Relaxed structures: Pm-3m PrHg(111) on Pbcm PbO(100)

2 cells of PrHg(111) on 2 of PbO(100), with [10-1] along [010]; the film is strained by +1.7% and +0.8% in the plane and −0.9% along its normal. The learned potential PET-MAD placed the film on the substrate, for up to three pairs of terminations. DFT then relaxed up to 6 Å on each side of the interface, with the rest of the substrate held and the rest of the film rigid, and the same atoms of each slab alone.

The interface (12 Hg, 32 O, 32 Pb and 12 Pr atoms), relaxed in r2SCAN+rVV10:
88
Lattice="0 5.5022 0 -9.448 0 0 0 0 48" pbc="T T F"
Pb -5.893 2.788 6.521
Pb -1.169 2.788 6.521
Pb -8.255 5.42 6.519
Pb -3.531 5.42 6.519
O -8.254 3.232 7.084
O -3.53 3.232 7.084
O -5.893 4.978 7.083
O -1.169 4.978 7.083
O -8.256 0.485 8.674
O -3.532 0.485 8.674
O -5.891 2.225 8.677
O -1.167 2.225 8.677
Pb -5.891 0.038 9.238
Pb -1.167 0.038 9.238
Pb -8.252 2.67 9.242
Pb -3.528 2.67 9.242
Pb -5.905 2.809 12.45
Pb -1.181 2.809 12.45
Pb -8.267 5.444 12.45
Pb -3.543 5.444 12.45
O -8.267 3.254 13.02
O -3.543 3.254 13.02
O -5.905 4.999 13.02
O -1.181 4.999 13.02
O -8.267 0.503 14.612
O -3.543 0.503 14.612
O -5.905 2.248 14.612
O -1.181 2.248 14.612
Pb -5.905 0.058 15.182
Pb -1.181 0.058 15.182
Pb -8.267 2.693 15.182
Pb -3.543 2.693 15.182
Pb -5.905 2.809 18.365
Pb -1.181 2.809 18.365
Pb -8.267 5.444 18.365
Pb -3.543 5.444 18.365
O -8.267 3.254 18.935
O -3.543 3.254 18.935
O -5.905 4.999 18.935
O -1.181 4.999 18.935
O -8.267 0.503 20.527
O -3.543 0.503 20.527
O -5.905 2.248 20.527
O -1.181 2.248 20.527
Pb -5.905 0.058 21.097
Pb -1.181 0.058 21.097
Pb -8.267 2.693 21.097
Pb -3.543 2.693 21.097
Pb -5.79 2.941 24.123
Pb -8.328 5.486 24.131
Pb -3.45 0.094 24.577
Pb -1.151 2.838 24.63
O -5.954 5.104 24.728
O -8.243 3.352 24.809
O -3.568 3.403 24.894
O -1.17 5.036 25.006
O -8.271 0.717 26.244
O -5.848 2.227 26.262
Pb -6.207 0.071 26.888
O -3.509 0.618 26.897
O -1.122 2.332 26.968
Pb -7.908 2.847 26.972
Pb -0.898 0.105 27.245
Pb -3.735 2.836 27.158
Pr -0.635 3.05 29.227
Pr -4.069 5.424 29.169
Hg -8.084 0.273 30.232
Hg -3.455 2.635 30.577
Pr -6.565 2.937 31.264
Pr -1.582 0.169 31.629
Hg -4.912 0.265 32.418
Hg -0.087 2.874 32.577
Pr -7.949 0.168 33.651
Pr -3.377 2.973 33.688
Hg -1.758 0.189 34.69
Hg -6.482 2.94 34.69
Pr -4.908 0.189 35.784
Pr -0.184 2.94 35.784
Hg -8.059 0.189 36.962
Hg -3.335 2.94 36.962
Pr -1.771 0.18 38.001
Pr -6.495 2.932 38.001
Hg -4.92 0.176 39.251
Hg -0.196 2.928 39.251
Pr -8.079 0.172 40.283
Pr -3.355 2.923 40.283
Hg -1.796 0.172 41.165
Hg -6.52 2.923 41.165

The strained slab of Pm-3m PrHg(111) alone (12 Hg and 12 Pr atoms), relaxed in r2SCAN+rVV10:
24
Lattice="0 5.5022 0 -9.448 0 0 0 0 25.6" pbc="T T F"
Pr -4.843 0.159 7.072
Pr -0.119 2.91 7.072
Hg -7.992 0.159 7.766
Hg -3.268 2.91 7.766
Pr -1.724 0.16 9.07
Pr -6.447 2.911 9.07
Hg -4.892 0.161 10.162
Hg -0.168 2.912 10.162
Pr -8.054 0.162 11.202
Pr -3.33 2.913 11.202
Hg -1.769 0.162 12.301
Hg -6.493 2.913 12.301
Pr -4.919 0.162 13.395
Pr -0.195 2.913 13.395
Hg -8.07 0.161 14.573
Hg -3.346 2.912 14.573
Pr -1.782 0.153 15.612
Pr -6.506 2.904 15.612
Hg -4.931 0.149 16.862
Hg -0.207 2.9 16.862
Pr -8.09 0.144 17.895
Pr -3.366 2.895 17.895
Hg -1.807 0.144 18.776
Hg -6.531 2.895 18.776

The interface (12 Hg, 32 O, 32 Pb and 12 Pr atoms), relaxed in r2SCAN+rVV10:
88
Lattice="0 5.5022 0 -9.448 0 0 0 0 48" pbc="T T F"
Pb -5.893 2.788 6.557
Pb -1.169 2.788 6.557
Pb -8.255 5.42 6.555
Pb -3.531 5.42 6.555
O -8.254 3.232 7.12
O -3.53 3.232 7.12
O -5.893 4.978 7.119
O -1.169 4.978 7.119
O -8.256 0.485 8.71
O -3.532 0.485 8.71
O -5.891 2.225 8.713
O -1.167 2.225 8.713
Pb -5.891 0.038 9.274
Pb -1.167 0.038 9.274
Pb -8.252 2.67 9.278
Pb -3.528 2.67 9.278
Pb -5.905 2.809 12.486
Pb -1.181 2.809 12.486
Pb -8.267 5.444 12.486
Pb -3.543 5.444 12.486
O -8.267 3.254 13.056
O -3.543 3.254 13.056
O -5.905 4.999 13.056
O -1.181 4.999 13.056
O -8.267 0.503 14.648
O -3.543 0.503 14.648
O -5.905 2.248 14.648
O -1.181 2.248 14.648
Pb -5.905 0.058 15.218
Pb -1.181 0.058 15.218
Pb -8.267 2.693 15.218
Pb -3.543 2.693 15.218
Pb -5.905 2.809 18.401
Pb -1.181 2.809 18.401
Pb -8.267 5.444 18.401
Pb -3.543 5.444 18.401
O -8.267 3.254 18.971
O -3.543 3.254 18.971
O -5.905 4.999 18.971
O -1.181 4.999 18.971
O -8.267 0.503 20.563
O -3.543 0.503 20.563
O -5.905 2.248 20.563
O -1.181 2.248 20.563
Pb -5.905 0.058 21.133
Pb -1.181 0.058 21.133
Pb -8.267 2.693 21.133
Pb -3.543 2.693 21.133
Pb -8.25 0.011 24.319
Pb -3.493 0.035 24.328
Pb -5.846 2.899 24.299
Pb -1.17 2.877 24.317
O -8.229 3.317 24.819
O -3.502 3.349 24.854
O -5.86 5.07 24.923
O -1.14 5.054 24.908
O -8.234 0.559 26.478
O -3.506 0.603 26.478
O -5.85 2.338 26.459
O -1.131 2.294 26.487
Pb -8.234 2.753 26.967
Pb -3.528 2.802 27.037
Pb -5.848 0.15 27.059
Pb -1.14 0.13 27.089
Hg -3.325 1.048 29.739
Hg -7.943 3.737 29.808
Pr -1.701 3.851 30.372
Pr -6.426 0.961 30.581
Hg -0.177 1.101 31.488
Hg -4.803 3.729 31.519
Pr -3.244 1.022 32.772
Pr -8.02 3.806 32.795
Hg -1.702 3.766 33.638
Hg -6.399 1.064 33.77
Pr -0.132 1.043 34.864
Pr -4.856 3.794 34.864
Hg -3.281 1.043 35.959
Hg -8.005 3.794 35.959
Pr -6.439 1.036 37.09
Pr -1.715 3.787 37.09
Hg -0.138 1.038 38.275
Hg -4.862 3.789 38.275
Pr -3.303 1.027 39.361
Pr -8.027 3.778 39.361
Hg -6.452 1.02 40.666
Hg -1.728 3.771 40.666
Pr -0.16 1.013 41.451
Pr -4.884 3.764 41.451

The strained slab of Pm-3m PrHg(111) alone (12 Hg and 12 Pr atoms), relaxed in r2SCAN+rVV10:
24
Lattice="0 5.5022 0 -9.448 0 0 0 0 25.6" pbc="T T F"
Hg -3.128 1.077 7.007
Hg -7.852 3.828 7.007
Pr -6.286 1.077 7.848
Pr -1.562 3.828 7.848
Hg -9.438 1.078 8.83
Hg -4.714 3.829 8.83
Pr -3.153 1.079 10.079
Pr -7.877 3.83 10.079
Hg -6.315 1.08 11.06
Hg -1.591 3.831 11.06
Pr -0.02 1.08 12.19
Pr -4.744 3.831 12.19
Hg -3.169 1.08 13.285
Hg -7.893 3.831 13.285
Pr -6.326 1.073 14.416
Pr -1.602 3.824 14.416
Hg -0.026 1.075 15.601
Hg -4.75 3.826 15.601
Pr -3.19 1.064 16.687
Pr -7.914 3.815 16.687
Hg -6.34 1.057 17.992
Hg -1.616 3.808 17.992
Pr -0.048 1.05 18.777
Pr -4.772 3.801 18.777
